Relaxed point defects in Rb3AlS3 (C2/m)

Each is one defect in a periodic cell, named by the atoms that it adds and removes. Nearby atoms may have rearranged, and its site needn't be the most stable one. Unless it was free, the lattice is the bulk crystal's, which may come from another functional.

One S vacancy (Al8Rb24S23, charge +2), relaxed in r2SCAN:
55
Lattice="6.2281 6.647 -7.5841 6.2281 -6.647 -7.5841 -11.2939 6.647 -7.6053" pbc="T T T"
S 3.205 5.05 -20.631
Rb 0.17 4.248 -18.968
S -2.713 4.766 -17.155
S -2.758 8.449 -17.163
S 0.432 6.655 -16.381
Al -1.878 6.62 -16.238
Rb -0.44 3.306 -15.295
Rb 8.046 3.193 -15.151
Rb 3.768 3.359 -15.152
Al -4.189 -0.42 -14.357
Al 4.849 -0.005 -14.072
Al 0.455 6.659 -14.053
S 2.527 0.011 -14.031
S 11.296 0.246 -13.969
S -1.86 6.597 -13.925
S 5.716 1.801 -13.092
S 1.362 4.837 -13.134
S 1.311 8.495 -13.14
Rb 8.409 -0.059 -12.485
Rb -4.731 6.659 -12.535
Rb 4.049 6.667 -12.532
Rb -0.194 -0.07 -12.415
Rb 2.79 -2.373 -11.424
Rb 2.807 2.43 -11.38
Rb 7.128 4.233 -11.404
Rb -1.562 9.017 -11.374
Rb -6.199 2.457 -11.242
Rb -1.437 4.417 -11.249
Rb 5.853 -0.086 -10.314
Rb -7.224 6.657 -10.29
Rb 1.543 6.716 -10.251
Rb -2.851 -0.169 -9.938
S 4.24 -4.723 -9.684
S -0.205 1.787 -9.701
S -4.476 4.81 -9.716
S -4.484 8.486 -9.716
S -0.102 -1.866 -9.647
S 4.25 4.861 -9.538
S -10.112 6.739 -8.858
S 3.039 0.058 -8.791
Al -3.629 6.653 -8.757
S -1.315 6.696 -8.802
Al 5.035 6.756 -8.769
Al 0.726 -0.009 -8.719
Rb 6.059 2.867 -7.657
Rb 6.109 -3.085 -7.62
Rb -2.545 3.213 -7.585
Rb -6.876 3.442 -7.596
Rb 1.773 3.401 -7.626
Al 2.964 0.013 -6.474
S 0.656 0 -6.413
S -0.528 4.798 -5.581
S 3.834 -1.821 -5.537
S 3.807 1.841 -5.507
Rb 0.919 2.43 -3.867

One interstitial Rb atom (Al8Rb25S24, charge +1), relaxed in r2SCAN:
57
Lattice="6.2281 6.647 -7.5841 6.2281 -6.647 -7.5841 -11.2939 6.647 -7.6053" pbc="T T T"
S 0.098 6.634 -21.45
Rb 0.238 4.19 -19.027
S -2.63 4.815 -17.225
S -2.645 8.465 -17.222
S 0.562 6.639 -16.386
Al -1.77 6.643 -16.301
Rb 3.686 3.128 -15.181
Rb -0.554 3.239 -15.24
Rb 3.701 6.592 -15.185
Rb 7.934 3.24 -15.124
Al -3.846 -0.003 -14.232
Al 0.491 6.641 -14.052
S 2.508 -0.034 -14.019
Al 4.827 -0.033 -14.016
S -1.792 6.637 -13.97
S -2.946 1.855 -13.38
S -2.946 11.445 -13.352
S 1.481 4.84 -13.178
S 1.474 8.438 -13.166
S 5.673 -1.846 -13.042
S 5.676 1.783 -13.048
Rb -4.742 6.629 -12.589
Rb -0.28 -0.006 -12.539
Rb 8.446 -0.027 -12.522
Rb 4.237 6.687 -12.004
Rb -6.03 2.435 -11.454
Rb -1.59 4.228 -11.462
Rb -1.599 9.051 -11.455
Rb 2.747 -2.421 -11.317
Rb 2.756 2.404 -11.322
Rb 7.143 4.189 -11.336
Rb -3.088 0.042 -10.779
Rb -7.292 6.624 -10.258
Rb 5.897 -0.017 -10.19
Rb 1.433 6.638 -10.238
S -4.521 4.8 -9.738
S -4.522 8.43 -9.734
S -0.324 -1.804 -9.602
S -0.315 1.791 -9.615
S 4.096 -4.795 -9.4
S 4.103 4.798 -9.429
S 2.949 -0.011 -8.811
Al -3.673 6.613 -8.766
S -1.355 6.611 -8.762
Al 0.67 -0.004 -8.728
Al 5.002 6.644 -8.549
Rb 6.22 -3.157 -7.588
Rb 6.225 3.172 -7.588
Rb -6.791 3.388 -7.642
Rb -2.538 3.442 -7.599
Rb 1.718 3.391 -7.553
Al 2.927 -0.003 -6.479
S 0.596 -0.003 -6.392
S 3.782 -1.83 -5.554
S 3.8 1.819 -5.557
Rb 0.952 2.434 -3.742
S 1.058 -0.012 -1.33

S in place of one Al atom (Al7Rb24S25, charge +3), loosely relaxed in r2SCAN:
56
Lattice="6.2281 6.647 -7.5841 6.2281 -6.647 -7.5841 -11.2939 6.647 -7.6053" pbc="T T T"
S 0.135 6.648 -21.516
S 2.957 5.03 -20.85
Rb 0.09 4.164 -18.852
S -2.719 4.81 -17.183
S -2.72 8.489 -17.183
S 0.448 6.648 -16.379
Al -1.862 6.65 -16.25
Rb -0.503 3.283 -15.237
Rb 7.982 3.269 -15.216
Rb 3.73 3.409 -15.174
S -4.051 0.001 -14.077
Al 4.845 0.003 -14.076
S 2.523 0.001 -14.032
Al 0.461 6.648 -14.048
S -1.86 6.648 -13.936
S -3.277 1.623 -13.266
S 5.718 1.825 -13.14
S 1.347 4.827 -13.117
S 1.347 8.469 -13.117
Rb 4.045 6.648 -12.573
Rb -0.245 0.006 -12.484
Rb 8.404 0.003 -12.483
Rb -4.728 6.648 -12.534
Rb 7.152 4.162 -11.493
Rb 2.794 -2.375 -11.425
Rb 2.792 2.376 -11.427
Rb -6.138 2.487 -11.269
Rb -1.483 4.384 -11.297
Rb -1.483 8.917 -11.298
Rb 5.843 0.001 -10.324
Rb -7.207 6.648 -10.293
Rb 1.557 6.649 -10.25
Rb -2.862 0.006 -10
S -0.168 -1.815 -9.73
S -0.166 1.823 -9.729
S -4.476 4.812 -9.72
S -4.476 8.485 -9.719
S 4.328 -4.784 -9.568
S 4.331 4.788 -9.57
Al 0.712 0.004 -8.76
S 3.031 0.002 -8.797
Al -3.627 6.649 -8.756
Al 5.034 6.65 -8.777
S -1.31 6.652 -8.801
S -10.061 6.652 -8.526
Rb -6.729 3.368 -7.651
Rb 6.098 -2.857 -7.631
Rb 6.1 2.864 -7.628
Rb -2.498 3.243 -7.588
Rb 1.757 3.383 -7.631
Al 2.943 0.002 -6.481
S 0.636 0.003 -6.445
S -0.51 4.828 -5.557
S 3.794 -1.829 -5.517
S 3.795 1.832 -5.516
Rb 0.923 2.489 -3.908

S in place of one Al atom (Al7Rb24S25, charge +1), loosely relaxed in r2SCAN:
56
Lattice="6.2281 6.647 -7.5841 6.2281 -6.647 -7.5841 -11.2939 6.647 -7.6053" pbc="T T T"
S 0.348 6.647 -21.618
S 3.019 4.971 -20.432
Rb 0.101 4.19 -18.89
S 1.706 1.841 -17.261
S -2.72 4.818 -17.195
S -2.722 8.481 -17.196
S 0.434 6.651 -16.38
Al -1.868 6.65 -16.257
Rb -0.632 3.211 -15.192
Rb 8 3.263 -15.181
Rb 3.703 3.404 -15.161
Al 4.821 0.002 -14.071
Al 0.454 6.65 -14.061
S 2.499 0.002 -14.001
S -3.775 0.001 -13.9
S -1.86 6.648 -13.937
S 5.706 1.811 -13.139
S 1.329 4.82 -13.142
S 1.328 8.481 -13.141
S -3.209 1.677 -12.848
Rb 8.472 0.001 -12.551
Rb -4.736 6.65 -12.568
Rb 4.077 6.65 -12.481
Rb -0.279 0.001 -12.425
Rb 7.151 4.202 -11.503
Rb 2.798 -2.401 -11.382
Rb 2.796 2.407 -11.383
Rb -6.128 2.461 -11.307
Rb -1.542 4.333 -11.32
Rb -1.544 8.967 -11.32
Rb -7.253 6.652 -10.363
Rb 5.874 0.001 -10.264
Rb 1.499 6.651 -10.242
Rb -2.864 0.002 -9.923
S -0.175 -1.831 -9.675
S -0.175 1.835 -9.676
S -4.522 4.811 -9.679
S 4.117 -4.803 -9.542
S 4.118 4.81 -9.545
S 3.007 0.004 -8.86
Al 5.185 6.65 -8.939
S -1.366 6.65 -8.804
Al 0.709 0.002 -8.737
Al -3.679 6.649 -8.73
Rb 6.242 -3.274 -7.635
Rb -2.526 3.248 -7.576
Rb 6.241 3.278 -7.637
Rb -6.86 3.442 -7.609
Rb 1.773 3.389 -7.598
Al 3 0.002 -6.542
S 0.679 0.002 -6.438
S 3.883 -1.837 -5.63
S 3.883 1.842 -5.631
S -0.522 4.839 -5.556
Rb 0.922 2.45 -3.919
S 1.098 0.003 -1.791

Al in place of one Rb atom (Al9Rb23S24, charge +2), relaxed in r2SCAN:
56
Lattice="6.2281 6.647 -7.5841 6.2281 -6.647 -7.5841 -11.2939 6.647 -7.6053" pbc="T T T"
S 3.228 5.272 -20.519
Rb 0.367 4.149 -19.096
S -2.855 8.34 -17.131
S -3.451 4.698 -16.44
S 0.091 6.254 -16.446
Al -2.139 6.591 -15.976
Rb -0.743 3.113 -15.234
Rb 3.688 3.268 -15.186
Rb -5.061 10.033 -15.189
Rb 8.119 3.109 -15.142
Al 4.867 -0.04 -14.082
Al -4.07 0.142 -14.123
Al 0.426 6.574 -14.144
S 11.187 -0.185 -13.992
S 2.546 -0.036 -13.966
S -1.812 6.868 -13.753
S -3.769 2.365 -13.693
S 1.471 8.399 -13.395
S 1.265 4.747 -13.19
S 5.731 1.797 -13.142
Rb 4.161 6.53 -12.949
Rb -4.593 6.573 -12.471
Rb 8.397 -0.046 -12.419
Rb -0.23 0.156 -12.309
Rb 2.84 -2.432 -11.41
Rb 2.802 2.517 -11.431
Rb -1.68 4.215 -11.376
Rb -1.644 9.16 -11.355
Rb -6.143 2.338 -11.341
Rb 7.024 4.151 -11.275
Rb 1.396 6.797 -10.472
Rb -7.237 6.6 -10.37
Rb 5.754 -0.059 -10.315
Rb -3.005 -0.111 -9.828
S 4.167 5.266 -9.842
S -0.111 -1.898 -9.595
S -4.62 4.776 -9.628
S -4.575 8.441 -9.645
S -0.309 1.755 -9.39
S 4.926 -4.281 -9.086
S 2.968 0.216 -9.033
S -10.024 6.464 -8.788
S -1.386 6.612 -8.822
Al -3.708 6.604 -8.707
Al 5.233 6.788 -8.656
Al 0.73 -0.073 -8.64
Rb 1.945 3.484 -7.684
Al 6.228 -3.093 -7.589
Rb -2.534 3.374 -7.6
Rb -7.011 3.488 -7.513
Al 3.295 -0.062 -6.81
S 4.602 -1.961 -6.346
S 1.065 -0.389 -6.338
S 4.016 1.687 -5.659
S -0.448 4.78 -5.572
Rb 1.074 2.342 -3.854

One interstitial S atom (Al8Rb24S25, charge -2), relaxed in r2SCAN:
57
Lattice="6.2281 6.647 -7.5841 6.2281 -6.647 -7.5841 -11.2939 6.647 -7.6053" pbc="T T T"
Rb 0.264 4.256 -18.97
S -2.701 4.781 -17.489
S -2.711 8.477 -17.472
S 1.623 1.844 -17.099
Al -2.018 6.626 -16.363
S 0.289 6.639 -16.343
Rb 8.052 3.304 -15.164
Rb -0.703 3.515 -15.176
Rb 3.742 3.512 -15.192
Rb -4.952 3.72 -15.158
Rb -4.968 9.548 -15.161
Rb -0.715 9.771 -15.185
S 3.537 6.667 -15.095
S -2.683 6.604 -14.251
Al 1.492 6.653 -14.297
Al -3.892 -0.012 -14.146
Al 4.85 0 -14.091
S 2.565 0.001 -13.912
S 11.349 0.005 -13.844
S -3.002 1.839 -13.291
S -3.02 11.425 -13.286
S 5.735 1.826 -13.176
S 1.251 4.809 -12.993
S 1.226 8.487 -12.99
Rb -0.315 -0.026 -12.593
Rb 8.435 -0.005 -12.628
Rb -4.921 6.647 -12.262
Rb 4.251 6.615 -12.168
Rb -1.683 4.323 -11.483
Rb -1.692 8.958 -11.468
Rb 2.821 -2.445 -11.409
Rb -5.962 2.382 -11.375
Rb 2.821 2.427 -11.406
Rb 7.114 4.248 -11.386
Rb -2.954 -0.009 -10.482
Rb 5.886 -0.017 -10.318
Rb 1.465 6.648 -10.251
Rb -7.332 6.667 -10.08
S -0.042 -1.862 -9.79
S -0.036 1.836 -9.798
S -4.621 4.816 -9.516
S 4.201 -4.792 -9.427
S 4.19 4.769 -9.408
S -10.194 6.627 -8.864
Al 0.679 -0.012 -8.767
S 3.066 -0.014 -8.764
S -1.411 6.639 -8.819
Al -3.716 6.65 -8.628
Al 5.051 6.637 -8.555
Rb -2.493 3.163 -7.616
Rb 1.808 3.322 -7.575
S 0.709 -0.014 -6.431
Al 2.989 -0.012 -6.449
S -0.494 4.82 -5.591
S 3.812 -1.843 -5.456
S 3.805 1.826 -5.463
Rb 0.87 2.374 -3.813
